Relaxed crystal structures

ZrTi2N4 (Fd-3m), relaxed in r2SCAN:
{"group": "Fd-3m", "origin": 2, "cell": {"a": 8.68}, "sites": [["Zr", "8a", 0.125, 0.125, 0.125], ["Ti", "16d", 0.5, 0.5, 0.5], ["N", "32e", 0.262, 0.262, 0.262]]}
